Relaxed structures from a DFT study of these cases:
- bis(2,4-dimethylpentadienyl)ruthenium adsorbed on a full inhibitor layer of (dimethylamino)trimethylsilane (bound by SiMe3(NMe2) → SiC5H14N* + ½ H2; 1.9 per nm²) on bare Ru(0001)
- the reaction Ru(dmpd)2 → C14H21Ru* + H* (by C-H scission; Ru(dmpd)2 = bis(2,4-dimethylpentadienyl)ruthenium) at a full inhibitor layer of (dimethylamino)trimethylsilane (bound by SiMe3(NMe2) → SiC5H14N* + ½ H2; 1.9 per nm²) on bare Ru(0001)
- the reaction [C5H14NSi]* + Ru(dmpd)2 → dmpd* + [C5H14NSi]Ru(dmpd)* (Ru(dmpd)2 = bis(2,4-dimethylpentadienyl)ruthenium) at a full inhibitor layer of (dimethylamino)trimethylsilane (bound by SiMe3(NMe2) → SiC5H14N* + ½ H2; 1.9 per nm²) on bare Ru(0001)
- bis(2,4-dimethylpentadienyl)ruthenium adsorbed on a full inhibitor layer of (dimethylamino)trimethylsilane (bound by SiMe3(NMe2) → SiC5H14N* + ½ H2; 1.9 per nm²), less one molecule per cell, on bare Ru(0001)
- the reaction Ru(dmpd)2 → C14H21Ru* + H* (by C-H scission; Ru(dmpd)2 = bis(2,4-dimethylpentadienyl)ruthenium) at a full inhibitor layer of (dimethylamino)trimethylsilane (bound by SiMe3(NMe2) → SiC5H14N* + ½ H2; 1.9 per nm²), less one molecule per cell, on bare Ru(0001)

They can include metastable forms and reference structures, such as a clean host or a free molecule. Learned potentials proposed many of the starting structures, and made any amorphous part.

A slab (C29H64N3Ru101Si3), relaxed in r2SCAN+rVV10 with the first 50 atoms held:
200
Lattice="13.485 0 0 -6.7425 11.6784 0 0 0 30" pbc="T T F"
Ru 0 1.557 6
Ru 2.697 1.557 6
Ru 5.394 1.557 6
Ru 8.091 1.557 6
Ru 10.788 1.557 6
Ru -1.349 3.893 6
Ru 1.348 3.893 6
Ru 4.045 3.893 6
Ru 6.742 3.893 6
Ru 9.439 3.893 6
Ru -2.697 6.229 6
Ru 0 6.229 6
Ru 2.697 6.229 6
Ru 5.394 6.229 6
Ru 8.091 6.229 6
Ru -4.046 8.564 6
Ru -1.349 8.564 6
Ru 1.348 8.564 6
Ru 4.045 8.564 6
Ru 6.742 8.564 6
Ru -5.394 10.9 6
Ru -2.697 10.9 6
Ru 0 10.9 6
Ru 2.697 10.9 6
Ru 5.394 10.9 6
Ru 1.348 0.779 8.126
Ru 4.045 0.779 8.126
Ru 6.742 0.779 8.126
Ru 9.439 0.779 8.126
Ru 12.136 0.779 8.126
Ru 0 3.114 8.126
Ru 2.697 3.114 8.126
Ru 5.394 3.114 8.126
Ru 8.091 3.114 8.126
Ru 10.788 3.114 8.126
Ru -1.349 5.45 8.126
Ru 1.348 5.45 8.126
Ru 4.045 5.45 8.126
Ru 6.742 5.45 8.126
Ru 9.439 5.45 8.126
Ru -2.697 7.786 8.126
Ru 0 7.786 8.126
Ru 2.697 7.786 8.126
Ru 5.394 7.786 8.126
Ru 8.091 7.786 8.126
Ru -4.046 10.121 8.126
Ru -1.349 10.121 8.126
Ru 1.348 10.121 8.126
Ru 4.045 10.121 8.126
Ru 6.742 10.121 8.126
Ru 0.002 1.569 10.248
Ru 2.695 1.563 10.247
Ru 4.052 3.901 10.247
Ru 0.004 6.219 10.249
Ru 8.079 6.227 10.25
Ru -1.342 8.56 10.249
Ru 4.036 8.567 10.247
Ru 6.737 8.561 10.25
Ru 0.011 10.891 10.248
Ru 5.398 1.564 10.252
Ru 8.091 1.562 10.251
Ru 10.784 1.554 10.252
Ru -1.335 3.889 10.258
Ru 1.343 3.889 10.262
Ru 6.74 3.904 10.256
Ru 9.444 3.892 10.251
Ru -2.694 6.222 10.254
Ru 2.696 6.227 10.257
Ru 5.399 6.226 10.259
Ru -4.058 8.555 10.252
Ru 1.347 8.571 10.26
Ru -5.396 10.914 10.251
Ru -2.684 10.894 10.251
Ru 2.688 10.891 10.257
Ru 5.386 10.901 10.255
Ru 1.344 0.742 12.325
Ru 4.064 0.796 12.277
Ru 6.732 0.819 12.277
Ru 9.463 0.795 12.293
Ru 12.106 0.755 12.279
Ru 2.732 3.128 12.311
Ru 5.402 3.094 12.286
Ru 8.1 3.088 12.292
Ru 10.765 3.123 12.294
Ru 9.479 5.433 12.278
Ru -1.367 5.454 12.29
Ru 1.371 5.47 12.292
Ru 4.017 5.467 12.291
Ru 0.003 7.747 12.309
Ru -2.684 7.759 12.281
Ru 2.707 7.756 12.29
Ru 5.363 7.804 12.306
Ru 8.122 7.794 12.335
Ru -4.046 10.123 12.276
Ru -1.374 10.139 12.329
Ru 4.063 10.129 12.292
Ru 6.718 10.123 12.284
Ru -0.005 3.102 12.399
Ru 6.755 5.448 12.395
Ru 1.343 10.133 12.396
C 1.307 0.288 14.414
H 3.064 3.523 14.402
C 8.525 7.943 14.436
C -1.739 10.372 14.424
H 0.222 7.292 14.498
H 4.901 7.898 14.553
H 9.098 0.423 14.652
N -0.045 2.99 14.694
H 11.321 3.05 14.732
H 7.825 3.524 14.656
N 6.857 5.414 14.683
H -3.98 7.526 14.717
N 1.285 10.27 14.68
H -6.294 11.347 14.72
H -1.887 11.421 14.724
H 7.332 0.604 14.768
H 12.015 1.417 14.825
H -4.972 8.99 14.777
H -2.628 9.813 14.758
H -4.526 11.443 14.752
H 5.482 3.832 14.87
H 1.001 4.826 14.898
H 8.92 4.911 14.857
H -0.765 4.956 14.926
H 4.742 5.444 14.874
H 2.388 8.475 14.932
H 3.36 9.957 14.897
C 7.936 4.513 15.13
C 1.443 11.676 15.101
C -1.341 2.455 15.158
C 5.599 4.862 15.224
Si 1.28 1.9 15.306
H 3.728 2.165 15.318
C 2.882 2.856 15.27
C 0.085 4.349 15.257
C 2.42 9.519 15.255
Si -0.303 9.654 15.326
Si 7.179 7.081 15.35
C -0.239 7.79 15.371
C 5.56 8.007 15.432
H -1.254 7.391 15.459
H 5.756 9.078 15.545
H 2.93 3.521 16.141
H 8.276 0.073 16.191
H 7.889 4.367 16.216
H 0.34 7.456 16.24
H -1.413 2.494 16.253
H 5.61 4.851 16.326
H 4.975 7.673 16.297
H 0.091 4.324 16.358
H 2.415 9.571 16.354
H 9.889 1.906 16.582
H 10.907 0.401 16.882
C 0.985 1.601 17.141
C -0.401 10.171 17.139
H 8.702 6.414 17.24
C 7.7 6.84 17.151
H 9.498 3.514 17.31
H -0.555 11.245 17.263
H 0.055 1.08 17.371
H 1.811 0.971 17.491
C 9.549 2.439 17.458
H 7.725 7.826 17.626
H -1.268 9.663 17.574
H 1.01 2.519 17.733
H 7.011 6.218 17.73
H 0.475 9.883 17.727
C 10.977 0.085 17.914
H 6.559 2.628 18.068
H 5.107 11.144 18.107
C 8.55 1.884 18.308
H -1.055 3.572 18.332
H -2.763 5.127 18.368
C 3.068 11.385 18.657
C 8.661 0.535 18.77
C 7.385 2.708 18.785
H 7.659 3.762 18.84
H 2.78 9.279 18.841
Ru 10.48 1.7 19.279
C -1.333 3.083 19.261
H 7.886 0.189 19.449
C 10.529 5.022 19.436
C 3.091 10.12 19.471
H 9.459 5.144 19.613
H 7.018 2.386 19.761
H -0.488 2.671 19.79
H 4.1 9.899 19.817
C 11.064 3.711 19.948
H -2.437 5.844 19.937
H 2.42 10.159 20.331
C 11.616 0.945 20.994
H 12.624 1.332 20.98
C 10.363 3.088 21.014
H 4.819 11.567 21.243
H 9.478 3.608 21.373
C 10.528 1.739 21.453
H 9.375 0.083 22.181
H 8.499 1.624 22.21
C 9.474 1.155 22.355
H 9.763 1.287 23.402

A slab (C29H64N3Ru101Si3), relaxed in r2SCAN+rVV10 with the first 50 atoms held:
200
Lattice="13.485 0 0 -6.7425 11.6784 0 0 0 30" pbc="T T F"
Ru 0 1.557 6
Ru 2.697 1.557 6
Ru 5.394 1.557 6
Ru 8.091 1.557 6
Ru 10.788 1.557 6
Ru -1.349 3.893 6
Ru 1.348 3.893 6
Ru 4.045 3.893 6
Ru 6.742 3.893 6
Ru 9.439 3.893 6
Ru -2.697 6.229 6
Ru 0 6.229 6
Ru 2.697 6.229 6
Ru 5.394 6.229 6
Ru 8.091 6.229 6
Ru -4.046 8.564 6
Ru -1.349 8.564 6
Ru 1.348 8.564 6
Ru 4.045 8.564 6
Ru 6.742 8.564 6
Ru -5.394 10.9 6
Ru -2.697 10.9 6
Ru 0 10.9 6
Ru 2.697 10.9 6
Ru 5.394 10.9 6
Ru 1.348 0.779 8.126
Ru 4.045 0.779 8.126
Ru 6.742 0.779 8.126
Ru 9.439 0.779 8.126
Ru 12.136 0.779 8.126
Ru 0 3.114 8.126
Ru 2.697 3.114 8.126
Ru 5.394 3.114 8.126
Ru 8.091 3.114 8.126
Ru 10.788 3.114 8.126
Ru -1.349 5.45 8.126
Ru 1.348 5.45 8.126
Ru 4.045 5.45 8.126
Ru 6.742 5.45 8.126
Ru 9.439 5.45 8.126
Ru -2.697 7.786 8.126
Ru 0 7.786 8.126
Ru 2.697 7.786 8.126
Ru 5.394 7.786 8.126
Ru 8.091 7.786 8.126
Ru -4.046 10.121 8.126
Ru -1.349 10.121 8.126
Ru 1.348 10.121 8.126
Ru 4.045 10.121 8.126
Ru 6.742 10.121 8.126
Ru 2.702 1.557 10.223
Ru -4.049 8.572 10.243
Ru -1.339 8.568 10.246
Ru 4.043 8.561 10.232
Ru 6.731 8.551 10.244
Ru -5.396 10.916 10.217
Ru -2.696 10.898 10.231
Ru 0.001 10.891 10.235
Ru 2.7 10.89 10.247
Ru 5.379 10.895 10.247
Ru 5.401 1.543 10.26
Ru 8.091 1.55 10.258
Ru 0.008 1.578 10.255
Ru 10.789 1.558 10.259
Ru -1.331 3.89 10.261
Ru 1.35 3.883 10.26
Ru 4.048 3.899 10.25
Ru 6.747 3.894 10.25
Ru 9.44 3.889 10.251
Ru -2.693 6.218 10.253
Ru 0.001 6.226 10.25
Ru 2.703 6.226 10.257
Ru 5.398 6.217 10.258
Ru 8.09 6.219 10.26
Ru 1.335 8.571 10.257
Ru 1.322 0.751 12.324
Ru 4.048 0.806 12.293
Ru 6.709 0.796 12.291
Ru 9.466 0.793 12.293
Ru 12.157 0.76 12.312
Ru 2.739 3.1 12.289
Ru 5.39 3.074 12.286
Ru 8.107 3.069 12.283
Ru 10.761 3.123 12.292
Ru 4.019 5.444 12.299
Ru 9.475 5.424 12.286
Ru -1.35 5.467 12.289
Ru 1.371 5.468 12.293
Ru 0.037 7.738 12.31
Ru -2.702 7.778 12.324
Ru 2.71 7.767 12.279
Ru 8.048 7.796 12.305
Ru -3.98 10.103 12.318
Ru 4.056 10.106 12.276
Ru 6.761 10.118 12.265
Ru 0.009 3.163 12.409
Ru 6.763 5.385 12.394
Ru 5.426 7.781 12.358
Ru 1.396 10.14 12.384
Ru -1.352 10.088 12.533
C -2.827 9.401 13.84
C 0.186 0.369 14.121
H -2.751 8.24 14.102
H 12.544 0.56 14.238
H 7.696 7.993 14.243
C 6.552 8.081 14.179
H 3.102 2.678 14.644
H 6.364 9.064 14.635
N 1.51 10.301 14.572
H 7.066 11.055 14.579
H 9.65 0.204 14.676
H 7.945 0.718 14.687
N -0.023 3.209 14.734
H 8.849 4.371 14.708
N 6.927 5.249 14.713
Si -0.304 9.966 14.653
H -1.916 4.134 14.846
H 3.729 5.978 14.798
H 8.859 6.146 14.793
H 2.193 8.321 14.838
H -3.057 9.764 14.847
H 11.511 2.366 14.885
H 6.89 3.148 14.916
H 5.29 3.909 14.892
H 1.665 4.489 14.901
H 3.459 9.563 14.88
H 0.092 5.3 14.954
H 0.025 7.482 15.034
C 1.895 11.63 15.045
C 8.343 5.245 15.14
C -1.416 3.239 15.235
C 2.425 9.333 15.179
H 3.209 1.067 15.312
Si 0.835 1.702 15.256
C 6.315 4.017 15.254
C 0.643 4.412 15.278
Si 6.084 6.72 15.345
C 2.672 2.016 15.407
H 5.792 0.572 15.545
C -0.369 8.328 15.607
C 4.29 6.334 15.671
H -1.402 8.085 15.865
C -0.927 11.229 15.932
H 3.799 7.247 16.018
H 1.91 11.652 16.139
H 8.426 5.187 16.234
H -1.946 10.97 16.23
H -1.441 3.265 16.333
H 2.364 9.375 16.278
H 2.895 2.441 16.393
H 6.316 4.029 16.353
H 0.658 4.392 16.378
H 4.207 5.593 16.472
H 0.201 8.403 16.539
H 9.719 1.809 16.693
H -0.304 11.207 16.832
C 0.331 1.319 17.025
H 7.824 7.432 17.027
H 10.729 0.308 17.095
C 6.782 7.107 17.055
H 12.751 1.146 17.168
H 0.86 0.415 17.345
H 9.117 3.369 17.377
C 9.237 2.3 17.526
H 6.196 7.923 17.489
H 0.63 2.12 17.708
H 6.708 6.258 17.742
H 6.175 2.249 17.919
C 3.983 11.66 18.125
C 8.202 1.672 18.276
H 4.869 11.092 18.395
H 10.387 4.984 18.453
H -1.4 3.43 18.645
C 6.957 2.422 18.665
H 7.149 3.496 18.697
C 8.331 0.328 18.75
C 2.776 11.228 18.757
H 2.523 9.119 18.947
Ru 10.037 1.579 19.43
H 0.766 11.63 19.355
C 10.061 4.898 19.49
H 8.975 5.002 19.528
H 6.572 2.105 19.636
C 11.703 2.968 19.551
C 2.779 9.971 19.585
H -2.987 5.74 20.035
H 3.773 9.78 19.991
C 10.547 3.609 20.099
H -1.004 2.561 20.179
H 2.06 10.003 20.405
C 9.731 3.01 21.096
C 10.983 0.873 21.276
H 8.812 3.537 21.34
H 11.983 1.267 21.372
H 4.161 11.501 21.544
C 9.846 1.672 21.586
H 7.746 1.57 22.111
H 8.618 0.03 22.215
C 8.697 1.106 22.376
H 8.864 1.26 23.446

A slab (C15H42N3Ru100Si3), relaxed in r2SCAN+rVV10 with the first 50 atoms held:
163
Lattice="13.485 0 0 -6.7425 11.6784 0 0 0 25" pbc="T T F"
Ru 0 1.557 6
Ru 2.697 1.557 6
Ru 5.394 1.557 6
Ru 8.091 1.557 6
Ru 10.788 1.557 6
Ru -1.349 3.893 6
Ru 1.348 3.893 6
Ru 4.045 3.893 6
Ru 6.742 3.893 6
Ru 9.439 3.893 6
Ru -2.697 6.229 6
Ru 0 6.229 6
Ru 2.697 6.229 6
Ru 5.394 6.229 6
Ru 8.091 6.229 6
Ru -4.046 8.564 6
Ru -1.349 8.564 6
Ru 1.348 8.564 6
Ru 4.045 8.564 6
Ru 6.742 8.564 6
Ru -5.394 10.9 6
Ru -2.697 10.9 6
Ru 0 10.9 6
Ru 2.697 10.9 6
Ru 5.394 10.9 6
Ru 1.348 0.779 8.126
Ru 4.045 0.779 8.126
Ru 6.742 0.779 8.126
Ru 9.439 0.779 8.126
Ru 12.136 0.779 8.126
Ru 0 3.114 8.126
Ru 2.697 3.114 8.126
Ru 5.394 3.114 8.126
Ru 8.091 3.114 8.126
Ru 10.788 3.114 8.126
Ru -1.349 5.45 8.126
Ru 1.348 5.45 8.126
Ru 4.045 5.45 8.126
Ru 6.742 5.45 8.126
Ru 9.439 5.45 8.126
Ru -2.697 7.786 8.126
Ru 0 7.786 8.126
Ru 2.697 7.786 8.126
Ru 5.394 7.786 8.126
Ru 8.091 7.786 8.126
Ru -4.046 10.121 8.126
Ru -1.349 10.121 8.126
Ru 1.348 10.121 8.126
Ru 4.045 10.121 8.126
Ru 6.742 10.121 8.126
Ru -0.006 1.554 10.24
Ru 1.343 3.902 10.21
Ru -4.038 8.562 10.246
Ru -1.351 8.565 10.245
Ru 6.737 8.561 10.208
Ru -5.399 10.902 10.25
Ru -2.698 10.905 10.244
Ru 0.004 10.901 10.234
Ru 5.407 1.55 10.253
Ru 2.699 1.561 10.262
Ru 8.097 1.55 10.264
Ru 10.782 1.552 10.259
Ru -1.359 3.901 10.271
Ru 4.045 3.893 10.262
Ru 6.743 3.898 10.261
Ru 9.437 3.899 10.257
Ru -2.695 6.225 10.253
Ru -0.001 6.222 10.257
Ru 2.689 6.229 10.25
Ru 5.402 6.237 10.259
Ru 8.088 6.217 10.273
Ru 1.354 8.562 10.258
Ru 4.049 8.559 10.255
Ru 2.687 10.909 10.258
Ru 5.39 10.903 10.251
Ru 1.352 0.738 12.294
Ru 4.022 0.78 12.296
Ru 6.725 0.785 12.342
Ru 12.17 0.774 12.282
Ru -0.003 3.091 12.305
Ru 2.698 3.119 12.319
Ru 5.369 3.099 12.282
Ru 8.112 3.146 12.285
Ru 10.778 3.117 12.29
Ru 9.444 5.442 12.305
Ru 4.039 5.484 12.29
Ru -2.708 7.819 12.282
Ru 0.029 7.804 12.281
Ru 2.706 7.776 12.297
Ru 8.124 7.79 12.301
Ru -1.374 10.112 12.277
Ru 1.344 10.09 12.297
Ru 4.023 10.109 12.284
Ru 6.731 10.137 12.329
Ru -4.001 10.152 12.29
Ru 9.456 0.779 12.399
Ru 1.353 5.429 12.355
Ru 6.71 5.434 12.412
Ru -1.364 5.489 12.397
Ru 5.404 7.804 12.353
C 6.774 8.462 13.932
C 1.184 3.981 13.979
H 0.458 3.045 14.079
H 7.936 8.229 14.068
H 6.731 9.527 14.322
H 2.135 3.536 14.385
C 6.509 1.056 14.451
H -0.144 7.674 14.544
H -1.926 7.769 14.645
H 1.37 9.562 14.594
N 9.537 0.715 14.705
H 6.396 2.112 14.726
H 10.908 2.303 14.691
H 4.209 5.456 14.677
N -1.145 5.802 14.742
H 3.615 10.432 14.741
H 11.547 0.071 14.83
H 5.59 0.553 14.791
H 5.065 3.901 14.796
N 6.33 5.602 14.799
H 9.223 2.793 14.947
H -3.22 5.899 14.912
C -1.038 7.244 15.023
H 7.391 3.818 15.05
C 5.059 4.939 15.146
C 9.966 2.035 15.195
H 10.939 4.296 15.228
H 8.373 5.272 15.215
C 3.811 11.425 15.163
Si 0.351 4.938 15.338
Si 6.269 7.348 15.328
H 3.83 7.814 15.289
Si 7.896 0.292 15.383
C 7.406 4.834 15.449
C -2.393 5.357 15.386
H 1.831 6.933 15.505
C 1.043 10.112 15.493
H -0.004 9.844 15.664
C 4.619 7.836 16.042
H -0.959 7.441 16.103
H -0.847 2.918 16.208
H 4.898 4.935 16.236
C 1.508 6.134 16.173
H 10.141 2.027 16.28
H 8.562 7.365 16.335
H 1.639 9.731 16.328
H 3.819 11.348 16.262
H 4.723 8.87 16.386
H 7.275 4.786 16.54
H -2.397 5.577 16.463
H 2.399 5.574 16.474
C -0.211 3.698 16.631
C 7.546 7.556 16.69
H 4.32 7.233 16.901
H 0.675 3.202 17.037
H 7.513 8.596 17.028
H 1.078 6.576 17.076
C 7.887 0.905 17.166
H 7.854 1.995 17.233
H -0.745 4.157 17.467
H 6.98 0.525 17.645
H 7.365 6.92 17.56
H 8.738 0.553 17.756

A slab (C29H64N3Ru101Si3), relaxed in r2SCAN+rVV10 with the first 50 atoms held:
200
Lattice="13.485 0 0 -6.7425 11.6784 0 0 0 30" pbc="T T F"
Ru 0 1.557 6
Ru 2.697 1.557 6
Ru 5.394 1.557 6
Ru 8.091 1.557 6
Ru 10.788 1.557 6
Ru -1.349 3.893 6
Ru 1.348 3.893 6
Ru 4.045 3.893 6
Ru 6.742 3.893 6
Ru 9.439 3.893 6
Ru -2.697 6.229 6
Ru 0 6.229 6
Ru 2.697 6.229 6
Ru 5.394 6.229 6
Ru 8.091 6.229 6
Ru -4.046 8.564 6
Ru -1.349 8.564 6
Ru 1.348 8.564 6
Ru 4.045 8.564 6
Ru 6.742 8.564 6
Ru -5.394 10.9 6
Ru -2.697 10.9 6
Ru 0 10.9 6
Ru 2.697 10.9 6
Ru 5.394 10.9 6
Ru 1.348 0.779 8.126
Ru 4.045 0.779 8.126
Ru 6.742 0.779 8.126
Ru 9.439 0.779 8.126
Ru 12.136 0.779 8.126
Ru 0 3.114 8.126
Ru 2.697 3.114 8.126
Ru 5.394 3.114 8.126
Ru 8.091 3.114 8.126
Ru 10.788 3.114 8.126
Ru -1.349 5.45 8.126
Ru 1.348 5.45 8.126
Ru 4.045 5.45 8.126
Ru 6.742 5.45 8.126
Ru 9.439 5.45 8.126
Ru -2.697 7.786 8.126
Ru 0 7.786 8.126
Ru 2.697 7.786 8.126
Ru 5.394 7.786 8.126
Ru 8.091 7.786 8.126
Ru -4.046 10.121 8.126
Ru -1.349 10.121 8.126
Ru 1.348 10.121 8.126
Ru 4.045 10.121 8.126
Ru 6.742 10.121 8.126
Ru 2.702 1.559 10.246
Ru 1.332 3.9 10.247
Ru 2.703 6.233 10.25
Ru 5.402 6.227 10.246
Ru 4.041 8.564 10.246
Ru 6.747 8.553 10.235
Ru -5.384 10.896 10.244
Ru -2.705 10.912 10.234
Ru 2.69 10.908 10.249
Ru 5.394 10.902 10.238
Ru 5.401 1.548 10.257
Ru 8.099 1.546 10.272
Ru -0.004 1.571 10.259
Ru 10.79 1.556 10.252
Ru -1.347 3.901 10.264
Ru 4.047 3.887 10.25
Ru 6.744 3.896 10.257
Ru 9.438 3.893 10.254
Ru -2.695 6.23 10.255
Ru -0.001 6.228 10.251
Ru 8.083 6.223 10.262
Ru -4.052 8.564 10.262
Ru -1.348 8.568 10.255
Ru 1.348 8.562 10.253
Ru -0.001 10.906 10.273
Ru 1.321 0.764 12.29
Ru 12.169 0.753 12.267
Ru 2.707 3.142 12.29
Ru 5.375 3.103 12.294
Ru 8.105 3.122 12.282
Ru 10.774 3.127 12.28
Ru 9.445 5.438 12.279
Ru 1.392 5.466 12.288
Ru 4.034 5.457 12.278
Ru -2.695 7.786 12.271
Ru 0.019 7.802 12.279
Ru 2.709 7.777 12.28
Ru 5.361 7.811 12.285
Ru 8.081 7.792 12.343
Ru -4.059 10.11 12.347
Ru -1.369 10.112 12.33
Ru 1.356 10.088 12.303
Ru 4.068 10.103 12.263
Ru 6.719 10.116 12.259
Ru 4.039 0.767 12.41
Ru 6.793 0.778 12.374
Ru 9.497 0.776 12.4
Ru 0.004 3.123 12.355
Ru 6.721 5.443 12.394
Ru -1.346 5.485 12.387
H 4.002 2.316 13.412
C -2.853 11.043 13.949
H -1.913 10.431 14.192
H 1.854 0.952 14.328
H 2.079 9.431 14.377
C 6.9 0.823 14.524
C 0.201 3.091 14.497
H 1.801 6.243 14.494
H -0.134 7.531 14.545
C 8.059 8.014 14.468
H 10.931 2.465 14.608
H 4.58 8.045 14.591
H 11.916 0.344 14.661
N 9.828 0.688 14.686
H 1.241 2.816 14.71
H 7.503 3.569 14.655
N 6.543 5.421 14.698
H 4.421 5.458 14.687
N -1.293 5.744 14.655
H -3.364 6.031 14.686
H -1.893 7.775 14.726
H 7.831 9.069 14.673
H 4.189 10.549 14.661
H 6.895 1.871 14.842
H 5.154 3.843 14.812
H -5.917 11.21 14.757
H 5.947 0.437 14.897
H -0.419 2.295 14.926
H -4.42 7.851 14.868
C 1.723 0.105 15.028
H 9.216 2.674 15.029
H 10.641 4.362 14.976
C -1.046 7.146 15.028
C -3.769 10.934 15.039
C 5.246 4.886 15.131
H 8.554 4.924 15.077
C 4.256 11.564 15.063
C 10.088 2.044 15.177
C 7.564 4.505 15.22
C -2.617 5.401 15.187
Si 8.294 0.024 15.411
Si -0.005 4.682 15.379
C 1.557 5.704 15.425
Si 6.797 7.075 15.403
C 1.771 9.845 15.357
C 5.148 7.94 15.528
H 2.401 5.048 15.633
H 0.868 9.319 15.652
H -0.947 10.173 15.669
H 3.579 2.778 15.819
H 5.339 8.951 15.9
H 1.538 0.564 16.003
H -0.917 7.26 16.113
H 2.566 9.56 16.054
H 10.362 2.042 16.242
H 5.15 4.921 16.226
H 1.505 6.461 16.215
H 4.495 7.435 16.246
C -3.737 10.034 16.182
H 4.363 11.506 16.159
H 7.407 4.282 16.285
H -2.682 5.574 16.27
H -4.722 9.747 16.548
H 2.068 2.777 16.731
C -1.317 9.94 16.661
C 3.148 2.895 16.817
C -2.64 9.404 16.828
H 5.684 2.191 16.956
C 8.322 0.484 17.233
H 3.355 3.915 17.153
C -0.504 4.415 17.178
C 7.304 6.806 17.198
H -1.352 3.733 17.283
H 8.307 6.39 17.308
H -2.857 7.335 17.324
H -0.551 9.536 17.319
Ru -2.601 11.484 17.334
H 8.22 1.559 17.396
H 7.461 0.009 17.71
H 9.228 0.143 17.743
H 0.34 3.969 17.712
H -0.753 5.346 17.697
H 6.607 6.16 17.741
H 7.298 7.777 17.703
C 5.159 1.679 17.761
C 3.744 1.915 17.785
C -2.908 8.31 17.819
H -3.9 8.387 18.261
H 1.767 1.38 18.391
C 2.82 1.15 18.54
H -2.162 8.303 18.615
H 5.739 1.62 18.672
H -5.637 10.82 19.029
C -3.627 11.604 19.203
C -2.254 11.212 19.384
H -2.103 10.189 19.72
C -4.772 10.766 19.695
H 5.205 0.226 19.809
H -4.476 9.725 19.807
H -5.087 11.118 20.683
